Relaxed point defects in Li2Ga2TiGeO8 (P212121)

Each is one defect in a periodic cell, named by the atoms that it adds and removes. Nearby atoms may have rearranged, and its site needn't be the most stable one. Unless it was free, the lattice is the bulk crystal's, which may come from another functional.

One interstitial H atom (Ga16Ge8HLi16O64Ti8, charge +1), loosely relaxed in r2SCAN:
113
Lattice="8.2385 8.1409 0 8.2385 -8.1409 0 0 8.1409 -8.2513" pbc="T T T"
Li 4.14 4.119 -8.194
Li 12.361 4.106 -8.207
Li 8.051 8.004 -8.199
O 7.266 5.16 -7.376
O 7.262 13.275 -7.369
Li 7.138 3.074 -7.253
O 9.319 3.137 -7.282
O 4.992 7.211 -7.303
O 13.232 7.214 -7.304
O 11.372 9.033 -7.275
Ga 13.409 9.242 -7.291
Ga 5.131 9.25 -7.302
O 9.323 11.258 -7.28
O 11.211 5.239 -7.151
O 1.17 7.017 -7.206
O 9.41 7.045 -7.25
Ge 3.025 7.122 -7.151
Ge 11.27 7.13 -7.156
O 3.138 9.019 -7.239
Li 7.117 11.213 -7.247
O 7.157 1.003 -7.149
O 5.142 2.972 -7.077
O 2.976 5.222 -7.133
O 7.112 9.17 -7.132
O 5.115 11.123 -7.075
Ti 9.211 5.131 -7.037
Ti 9.215 13.274 -7.01
Ga 10.366 2.05 -6.19
Ga 6.1 6.112 -6.221
Ga 14.344 6.107 -6.224
Ga 10.372 10.184 -6.159
Ti 7.247 1.049 -5.376
O 5.26 1.143 -5.258
O 9.33 5.086 -5.256
O 3.098 7.051 -5.31
O 11.326 7.063 -5.32
Ti 7.246 9.21 -5.348
O 7.068 2.939 -5.174
Ge 5.215 3.051 -5.234
Ge 13.433 3.057 -5.239
O 5.095 4.944 -5.158
O 13.312 4.952 -5.154
O 1.098 5.075 -5.234
O 5.24 9.305 -5.245
O 7.045 11.099 -5.165
O 7.155 -0.951 -5.115
Li 9.339 -1.016 -5.145
O 3.248 3.136 -5.09
O 11.455 3.141 -5.078
Ga 3.093 5.176 -5.089
Ga 11.316 5.189 -5.1
O 7.145 7.201 -5.12
Li 9.332 7.156 -5.145
O 9.219 1.074 -5.033
O 9.202 9.221 -5.026
Li 12.339 0.039 -4.179
Li 12.337 8.181 -4.185
Li 8.225 4.02 -4.074
Li 16.465 4.024 -4.08
Ga 7.202 -1.121 -3.177
O 7.389 0.917 -3.155
O 5.095 2.986 -3.25
O 13.306 2.989 -3.228
Ga 7.208 7.021 -3.181
O 7.355 9.066 -3.179
O 9.221 -0.881 -3.098
Ge 9.339 0.996 -3.113
O 2.943 1.11 -3.086
O 3.05 5.005 -3.149
O 11.232 5.003 -3.148
Li 5.228 5.056 -3.135
Li 13.477 5.07 -3.138
O 9.203 7.26 -3.116
O 7.219 -2.992 -2.958
O 5.212 -1.013 -3.033
O 11.173 1.12 -3.044
O 1.141 2.914 -3.013
O 5.216 7.127 -3.02
Ge 9.329 9.156 -3.035
O 9.344 2.86 -2.937
Ti 3.142 3 -2.896
Ti 11.382 3.045 -2.903
O 7.223 5.147 -2.945
Ga 6.246 2.024 -2.102
Ga 14.506 2.033 -2.104
Ga 10.245 -2.068 -2.047
Ga 10.213 6.117 -2.034
Ti 5.079 -1.063 -1.255
Ti 13.353 -1.081 -1.243
O 1.009 1.086 -1.194
Ge 7.137 -3.061 -1.117
O 5.283 -2.958 -1.064
O 7.084 -1.167 -1.146
O 9.196 1.016 -1.124
Li 11.593 1.122 -1.085
O 3.019 3.056 -1.116
O 11.253 3.053 -1.113
Ge 7.148 5.078 -1.104
O 5.289 5.178 -1.053
O 7.098 6.976 -1.13
Ga 9.269 -5.182 -0.973
O 7.267 -4.949 -1.029
O 9.119 -3.143 -0.972
O 5.209 0.936 -0.995
O 13.481 0.94 -0.987
Li 3.002 0.993 -1.01
O 7.287 3.17 -1.025
O 9.117 5.005 -0.958
O 3.139 -1.076 -0.893
O 11.363 -1.016 -0.91
Ga 9.283 3.006 -0.947
H 9.825 0.422 -0.677
Li 8.256 8.094 -0.065

One interstitial H atom (Ga16Ge8HLi16O64Ti8, charge -1), loosely relaxed in r2SCAN:
113
Lattice="8.2385 8.1409 0 8.2385 -8.1409 0 0 8.1409 -8.2513" pbc="T T T"
Li 4.111 4.141 -8.172
Li 12.4 4.134 -8.228
O 7.143 13.209 -7.613
O 7.285 5.159 -7.376
Li 7.136 3.088 -7.26
O 9.333 3.136 -7.276
O 4.989 7.208 -7.303
O 13.287 7.188 -7.288
Ga 5.12 9.225 -7.29
Ga 13.419 9.241 -7.294
Li 7.066 11.197 -7.344
O 7.169 1.038 -7.159
O 9.446 7.031 -7.216
Ge 11.317 7.129 -7.153
O 3.111 9 -7.238
O 11.408 9.03 -7.223
O 7.126 9.152 -7.168
O 9.277 11.286 -7.236
O 5.152 2.988 -7.091
O 2.936 5.236 -7.113
O 11.234 5.229 -7.143
O 1.093 7 -7.12
Ge 2.968 7.093 -7.142
O 5.103 11.102 -7.083
Ti 9.243 5.146 -7.031
Ti 9.005 13.274 -6.863
Ga 10.372 2.047 -6.165
Ga 14.484 6.04 -6.181
Ga 6.123 6.13 -6.239
Ga 10.384 10.216 -6.172
H 15.884 5.3 -5.631
Ti 7.29 1.085 -5.372
Ti 7.279 9.22 -5.392
O 5.274 1.179 -5.259
O 3.128 7.085 -5.305
O 11.349 7.058 -5.312
O 5.261 9.299 -5.259
O 7.072 2.985 -5.179
Ge 5.222 3.057 -5.247
Ge 13.437 3.055 -5.238
O 13.31 4.94 -5.155
O 5.116 4.962 -5.17
O 9.354 5.087 -5.249
O 7.055 11.088 -5.188
Li 9.418 -0.978 -5.055
O 3.284 3.118 -5.083
O 11.475 3.136 -5.079
O 1.289 5.014 -5.105
Ga 3.149 5.192 -5.108
Ga 11.342 5.186 -5.087
O 7.17 7.216 -5.141
Li 9.368 7.159 -5.146
O 7.071 -0.789 -5.042
O 9.232 1.094 -4.997
O 9.222 9.231 -5.031
Li 12.346 0.072 -4.182
Li 12.362 8.197 -4.198
Li 8.236 -4.073 -4.088
Li 8.247 4.028 -4.096
O 5.094 3 -3.246
O 13.337 3.001 -3.24
Li 5.217 5.094 -3.16
Ga 7.21 7.063 -3.202
O 7.37 9.092 -3.192
Ga 7.205 -1.065 -3.145
O 9.225 -0.858 -3.072
O 7.383 0.956 -3.146
O 2.952 1.126 -3.082
O 11.195 1.135 -3.061
O 3.098 5.023 -3.119
O 11.28 5.024 -3.142
Li 13.475 5.083 -3.138
O 9.221 7.269 -3.122
O 5.199 -0.997 -2.998
Ge 9.34 1.043 -2.997
O 1.147 2.922 -3.003
O 9.4 2.937 -2.999
O 7.232 5.18 -3.021
O 5.227 7.172 -3.047
Ge 9.342 9.164 -3.034
O 7.222 -2.947 -2.947
Ti 3.152 3.035 -2.894
Ti 11.389 3.03 -2.873
Ga 6.227 2.013 -2.107
Ga 14.494 2.031 -2.095
Ga 10.265 -2.037 -2.041
Ga 10.214 6.093 -2.034
Ti 13.361 -1.063 -1.26
Ti 5.07 -1.062 -1.224
O 1.012 1.089 -1.19
O 9.281 1.123 -1.156
Ge 7.145 5.07 -1.198
O 5.266 5.195 -1.167
O 7.104 7.001 -1.189
Ge 7.156 -3.038 -1.108
O 7.093 -1.139 -1.117
O 3.025 3.06 -1.11
O 11.267 3.08 -1.094
O 7.27 3.167 -1.106
Ga 9.276 -5.176 -0.964
O 7.278 -4.936 -1.04
O 9.134 -3.129 -0.97
O 5.299 -2.949 -1.044
O 5.181 0.939 -0.988
Li 3.011 0.999 -1.013
Li 11.275 1.012 -0.992
O 13.452 0.955 -0.987
O 9.115 5.009 -0.966
O 3.117 -1.071 -0.88
O 11.407 -1.056 -0.885
Ga 9.276 3.005 -0.93
Li 8.272 -0.03 -0.058
Li 8.242 8.086 -0.063

One interstitial H atom (Ga16Ge8HLi16O64Ti8, atomic moments summing to 0.9 μB), loosely relaxed in r2SCAN:
113
Lattice="8.2385 8.1409 0 8.2385 -8.1409 0 0 8.1409 -8.2513" pbc="T T T"
Li 4.129 4.112 -8.203
Li 12.365 4.108 -8.204
Li 8.05 8 -8.2
O 7.261 5.156 -7.38
O 7.258 13.279 -7.366
Li 7.143 3.072 -7.25
O 9.316 3.127 -7.282
O 9.409 7.047 -7.251
O 4.993 7.21 -7.305
O 13.231 7.216 -7.305
O 11.372 9.036 -7.274
Ga 5.141 9.255 -7.296
Ga 13.409 9.25 -7.302
O 9.312 11.255 -7.269
O 7.147 1 -7.153
O 1.17 7.023 -7.206
Ge 3.023 7.124 -7.15
Ge 11.269 7.133 -7.16
O 3.143 9.021 -7.241
Li 7.124 11.209 -7.244
O 5.144 2.98 -7.076
O 2.98 5.226 -7.13
O 11.217 5.242 -7.148
O 7.11 9.162 -7.142
O 5.122 11.128 -7.073
Ti 9.218 5.13 -7.036
Ti 9.214 13.27 -7.016
Ga 10.369 2.05 -6.184
Ga 6.103 6.111 -6.221
Ga 14.344 6.108 -6.226
Ga 10.368 10.184 -6.158
Ti 7.248 1.048 -5.37
O 5.251 1.15 -5.262
O 9.332 5.082 -5.253
O 3.098 7.052 -5.31
O 11.325 7.069 -5.324
Ti 7.237 9.211 -5.347
O 7.066 2.946 -5.172
Ge 5.215 3.056 -5.234
Ge 13.442 3.059 -5.23
O 5.092 4.949 -5.154
O 13.311 4.961 -5.158
O 1.105 5.074 -5.23
O 5.24 9.301 -5.248
O 7.057 11.108 -5.17
O 7.157 -0.96 -5.116
Li 9.335 -1.016 -5.149
O 3.247 3.136 -5.086
O 11.461 3.144 -5.09
Ga 3.09 5.179 -5.088
Ga 11.313 5.193 -5.087
O 7.157 7.183 -5.122
Li 9.328 7.155 -5.146
O 9.222 1.069 -5.039
O 9.217 9.216 -5.02
Li 4.106 8.176 -4.18
Li 12.337 8.181 -4.187
Li 8.227 4.018 -4.074
Li 16.466 4.027 -4.08
Ga 7.2 -1.125 -3.179
O 7.383 0.908 -3.153
O 5.099 2.985 -3.244
O 13.332 2.994 -3.246
Ga 7.205 7.018 -3.184
O 7.359 9.067 -3.182
O 9.213 -0.891 -3.101
Ge 9.348 0.993 -3.112
O 2.947 1.11 -3.083
O 11.173 1.088 -3.053
O 3.05 5.008 -3.145
O 11.252 5.043 -3.148
Li 5.225 5.059 -3.128
Li 13.466 5.065 -3.137
O 9.203 7.259 -3.114
O 7.216 -2.994 -2.954
O 5.215 -1.01 -3.034
O 1.141 2.914 -3.011
O 5.225 7.127 -3.03
Ge 9.329 9.154 -3.04
O 9.308 2.846 -2.934
Ti 3.144 3.001 -2.894
Ti 11.367 3.036 -2.924
O 7.222 5.143 -2.946
Ga 6.253 2.024 -2.097
Ga 14.497 2.04 -2.116
Ga 10.245 -2.063 -2.043
Ga 10.214 6.11 -2.036
Ti 5.076 -1.065 -1.255
Ti 13.358 -1.068 -1.244
O 1.012 1.084 -1.197
Ge 7.134 -3.064 -1.113
O 5.281 -2.956 -1.061
O 7.082 -1.169 -1.145
O 9.199 1.004 -1.119
Li 11.581 1.137 -1.096
O 3.016 3.059 -1.111
O 11.228 3.062 -1.089
Ge 7.146 5.076 -1.104
O 5.29 5.173 -1.05
O 7.105 6.974 -1.13
Ga 9.269 -5.185 -0.971
O 7.269 -4.952 -1.029
O 9.118 -3.144 -0.97
O 5.206 0.937 -0.994
Li 3.005 0.995 -1.011
O 13.476 0.956 -0.992
O 7.29 3.165 -1.018
O 9.112 5.014 -0.951
O 3.137 -1.072 -0.891
O 11.351 -1.014 -0.907
Ga 9.302 3.006 -0.949
H 9.827 0.41 -0.671
Li 8.254 8.096 -0.064
